Relaxed structures: F-43m ZnTe(110) on Pnma Sr3GeO(100)

3 cells of ZnTe(110) on 1 of Sr3GeO(100), with [1-1-2] along [001]; the film is strained by −4.4% and −4.5% in the plane and +3.6% along its normal. The learned potential PET-MAD placed the film on the substrate, for up to three pairs of terminations. DFT then relaxed up to 6 Å on each side of the interface, with the rest of the substrate held and the rest of the film rigid, and the same atoms of each slab alone.

The interface (14 Ge, 14 O, 42 Sr, 27 Te and 27 Zn atoms), relaxed in r2SCAN+rVV10:
124
Lattice="7.1282 0 0 0 10.0686 0 0 0 57.6" pbc="T T F"
Sr 1.279 0.061 6.873
Sr 1.278 4.978 6.871
Sr 3.939 2.519 7.949
O 3.374 0.057 8.169
O 3.373 4.974 8.166
Sr 3.493 7.553 8.201
Ge 0.22 7.553 8.291
Ge 0.11 2.516 8.398
Sr 5.58 5.208 9.622
Sr 5.577 9.895 9.623
Sr 2.047 0.258 10.235
Sr 2.046 4.777 10.234
Ge 3.642 7.553 11.586
O 7.118 0.014 11.724
Sr 6.74 2.518 11.715
O 7.119 5.019 11.723
Sr 0.336 7.552 11.697
Ge 3.582 2.519 11.898
Sr 5.174 5.329 13.32
Sr 5.174 9.774 13.32
Sr 1.61 0.295 13.661
Sr 1.61 4.74 13.661
Sr 3.969 2.517 15.225
Ge 7.101 7.551 15.152
O 3.564 0 15.27
O 3.564 5.034 15.27
Sr 3.159 7.551 15.315
Ge 0.027 2.517 15.387
Sr 5.518 5.329 16.878
Sr 5.518 9.774 16.878
Sr 1.954 0.295 17.22
Sr 1.954 4.74 17.22
Ge 3.591 7.551 18.711
O 0 0 18.828
Sr 6.723 2.517 18.783
O 0 5.034 18.828
Ge 3.537 2.517 18.945
Sr 0.405 7.551 18.873
Sr 5.174 5.329 20.436
Sr 5.174 9.774 20.436
Sr 1.61 0.295 20.778
Sr 1.61 4.74 20.778
Sr 3.969 2.517 22.341
Ge 7.101 7.551 22.269
O 3.564 0 22.386
O 3.564 5.034 22.386
Sr 3.159 7.551 22.431
Ge 0.027 2.517 22.503
Sr 5.518 5.329 23.994
Sr 5.518 9.774 23.994
Sr 1.954 0.295 24.336
Sr 1.954 4.74 24.336
Sr 0.373 7.53 25.818
Ge 3.563 7.516 25.803
Sr 6.818 2.541 25.902
O 0.03 10.052 25.889
Ge 3.543 2.518 25.997
O 0.005 5.053 25.952
Sr 5.097 9.824 27.388
Sr 5.12 5.264 27.619
Sr 1.562 0.083 27.939
Sr 1.492 4.993 28.114
Ge 6.963 7.751 28.966
Ge 6.733 2.502 29.113
Sr 3.538 2.434 29.189
O 3.685 10.004 29.315
O 3.558 5.02 29.506
Sr 3.306 7.593 29.747
Sr 5.639 0.119 30.941
Zn 7.127 6.936 31.077
Zn 0.702 2.784 31.155
Sr 4.671 4.577 31.65
Te 2.795 1.568 32.496
Te 0.86 5.012 32.519
Te 4.865 7.697 32.82
Zn 2.795 9.187 33.23
Te 6.282 1.383 34.61
Te 4.003 4.69 34.928
Zn 3.824 2.14 34.984
Zn 1.563 5.444 35.03
Te 1.355 8.056 35.003
Zn 6.024 8.925 34.965
Zn 0.1 2.018 37.011
Te 2.61 1.327 37.133
Te 0.294 4.62 37.143
Zn 4.985 5.437 37.177
Te 4.99 8.022 37.165
Zn 2.554 8.843 37.19
Te 6.201 1.306 39.369
Zn 3.751 2.091 39.369
Te 3.825 4.662 39.369
Zn 1.375 5.447 39.369
Te 1.449 8.018 39.369
Zn 6.127 8.803 39.369
Te 2.637 1.306 41.599
Zn 0.187 2.091 41.599
Te 0.261 4.662 41.599
Zn 4.939 5.447 41.599
Te 5.013 8.018 41.599
Zn 2.563 8.803 41.599
Te 6.201 1.306 43.829
Zn 3.751 2.091 43.829
Te 3.825 4.662 43.829
Zn 1.375 5.447 43.829
Te 1.449 8.018 43.829
Zn 6.127 8.803 43.829
Zn 0.206 2.105 46.014
Zn 4.958 5.461 46.014
Zn 2.582 8.818 46.014
Te 2.664 1.325 46.093
Te 0.288 4.681 46.093
Te 5.04 8.037 46.093
Te 6.2 1.311 48.223
Te 3.824 4.667 48.223
Te 1.448 8.023 48.223
Zn 3.727 2.079 48.405
Zn 1.351 5.436 48.405
Zn 6.103 8.792 48.405
Zn 0.598 2.39 49.965
Zn 5.35 5.746 49.965
Zn 2.974 9.102 49.965
Te 2.806 1.435 50.769
Te 0.43 4.791 50.769
Te 5.182 8.147 50.769

The strained slab of F-43m ZnTe(110) alone (27 Te and 27 Zn atoms), relaxed in r2SCAN+rVV10:
54
Lattice="7.1282 0 0 0 10.0686 0 0 0 32" pbc="T T F"
Te 2.808 1.415 6.834
Te 0.433 4.773 6.832
Te 5.186 8.128 6.834
Zn 0.596 2.369 7.629
Zn 5.348 5.725 7.629
Zn 2.973 9.08 7.629
Zn 3.733 2.068 9.196
Zn 1.356 5.425 9.196
Zn 6.108 8.781 9.197
Te 6.205 1.299 9.377
Te 3.828 4.654 9.378
Te 1.452 8.011 9.377
Te 2.663 1.319 11.508
Te 0.287 4.674 11.508
Te 5.038 8.03 11.508
Zn 0.206 2.098 11.585
Zn 4.958 5.454 11.585
Zn 2.582 8.811 11.585
Te 6.195 1.305 13.768
Zn 3.745 2.09 13.768
Te 3.819 4.662 13.768
Zn 1.369 5.446 13.768
Te 1.443 8.018 13.768
Zn 6.121 8.803 13.768
Te 2.631 1.305 15.998
Zn 0.181 2.09 15.998
Te 0.255 4.662 15.998
Zn 4.933 5.446 15.998
Te 5.007 8.018 15.998
Zn 2.557 8.803 15.998
Te 6.195 1.305 18.228
Zn 3.745 2.09 18.228
Te 3.819 4.662 18.228
Zn 1.369 5.446 18.228
Te 1.443 8.018 18.228
Zn 6.121 8.803 18.228
Zn 0.2 2.105 20.413
Zn 4.952 5.461 20.413
Zn 2.576 8.817 20.413
Te 2.658 1.325 20.491
Te 0.282 4.681 20.491
Te 5.034 8.037 20.491
Te 6.194 1.31 22.622
Te 3.818 4.666 22.622
Te 1.442 8.023 22.622
Zn 3.721 2.079 22.803
Zn 1.345 5.435 22.803
Zn 6.097 8.791 22.803
Zn 0.592 2.389 24.364
Zn 5.344 5.746 24.364
Zn 2.968 9.102 24.364
Te 2.8 1.434 25.168
Te 0.424 4.79 25.168
Te 5.176 8.146 25.168

The interface (14 Ge, 14 O, 42 Sr, 27 Te and 27 Zn atoms), relaxed in r2SCAN+rVV10:
124
Lattice="7.1282 0 0 0 10.0686 0 0 0 57.6" pbc="T T F"
Sr 6.179 5.039 6.799
Sr 1.11 0.029 6.856
Sr 3.781 2.507 8.016
O 4.014 5.009 8.032
Sr 3.358 7.479 7.994
O 3.233 10.053 8.105
Ge 0.01 2.479 8.348
Ge 0.103 7.492 8.32
Sr 5.468 9.826 9.615
Sr 1.79 4.812 9.862
Sr 5.325 5.294 10.029
Sr 1.973 0.207 10.192
Ge 3.589 7.576 11.6
Sr 6.764 2.494 11.665
O 0.009 5.019 11.729
Sr 0.384 7.553 11.731
O 7.096 10.065 11.721
Ge 3.527 2.583 11.787
Sr 5.174 5.329 13.309
Sr 5.174 9.774 13.309
Sr 1.61 0.295 13.65
Sr 1.61 4.74 13.65
Ge 7.101 7.551 15.141
Sr 3.969 2.517 15.214
O 3.564 0 15.259
O 3.564 5.034 15.259
Sr 3.159 7.551 15.304
Ge 0.027 2.517 15.376
Sr 5.518 5.329 16.867
Sr 5.518 9.774 16.867
Sr 1.954 0.295 17.209
Sr 1.954 4.74 17.209
Ge 3.591 7.551 18.7
O 0 0 18.817
Sr 6.723 2.517 18.772
O 0 5.034 18.817
Ge 3.537 2.517 18.934
Sr 0.405 7.551 18.862
Sr 5.174 5.329 20.425
Sr 5.174 9.774 20.425
Sr 1.61 0.295 20.767
Sr 1.61 4.74 20.767
Sr 3.969 2.517 22.33
Ge 7.101 7.551 22.258
O 3.564 0 22.375
O 3.564 5.034 22.375
Sr 3.159 7.551 22.42
Ge 0.027 2.517 22.492
Sr 5.518 5.329 23.983
Sr 5.518 9.774 23.983
Sr 1.954 0.295 24.325
Sr 1.954 4.74 24.325
Sr 6.796 2.495 25.841
Sr 0.334 7.584 25.829
Ge 3.542 7.566 25.849
O 7.108 0.013 25.913
O 0.048 5.037 25.873
Ge 3.538 2.512 26.05
Sr 5.203 5.211 27.426
Sr 5.104 9.906 27.677
Sr 1.69 4.912 27.851
Sr 1.5 0.155 27.991
Ge 6.935 7.457 28.904
Ge 6.996 2.74 29.109
O 3.791 5.068 29.347
Sr 3.656 2.604 29.454
Sr 3.312 7.455 29.451
O 3.366 10.028 29.546
Zn 6.751 1.52 31.001
Sr 5.715 5.148 31.06
Zn 0.024 8.167 31.061
Sr 2.868 10.022 31.902
Te 1.875 6.648 32.519
Te 4.024 2.88 32.755
Te 6.305 9.845 32.802
Zn 1.871 4.153 33.126
Te 5.303 6.482 34.72
Te 0.405 3.069 34.963
Zn 5.075 3.946 35.011
Zn 2.825 7.191 35.003
Zn 0.446 0.448 35.071
Te 2.89 9.774 35.069
Zn 6.233 7.112 37.095
Te 3.988 3.072 37.201
Zn 1.529 3.853 37.217
Te 1.61 6.412 37.186
Te 6.363 9.722 37.225
Zn 3.944 0.505 37.266
Zn 0.349 0.479 39.431
Te 0.423 3.05 39.431
Zn 5.101 3.835 39.431
Te 5.175 6.407 39.431
Zn 2.725 7.191 39.431
Te 2.799 9.763 39.431
Zn 3.913 0.479 41.661
Te 3.987 3.05 41.661
Zn 1.536 3.835 41.661
Te 1.611 6.407 41.661
Zn 6.289 7.191 41.661
Te 6.363 9.763 41.661
Zn 0.349 0.479 43.891
Te 0.423 3.05 43.891
Zn 5.101 3.835 43.891
Te 5.175 6.407 43.891
Zn 2.725 7.191 43.891
Te 2.799 9.763 43.891
Zn 3.932 0.494 46.076
Zn 1.556 3.85 46.076
Zn 6.308 7.206 46.076
Te 4.014 3.07 46.154
Te 1.638 6.426 46.154
Te 6.39 9.782 46.154
Te 0.422 3.055 48.285
Te 5.174 6.412 48.285
Te 2.798 9.768 48.285
Zn 0.325 0.468 48.466
Zn 5.077 3.824 48.466
Zn 2.701 7.18 48.466
Zn 4.324 0.778 50.027
Zn 1.948 4.135 50.027
Zn 6.7 7.491 50.027
Te 4.156 3.179 50.831
Te 1.78 6.535 50.831
Te 6.532 9.892 50.831
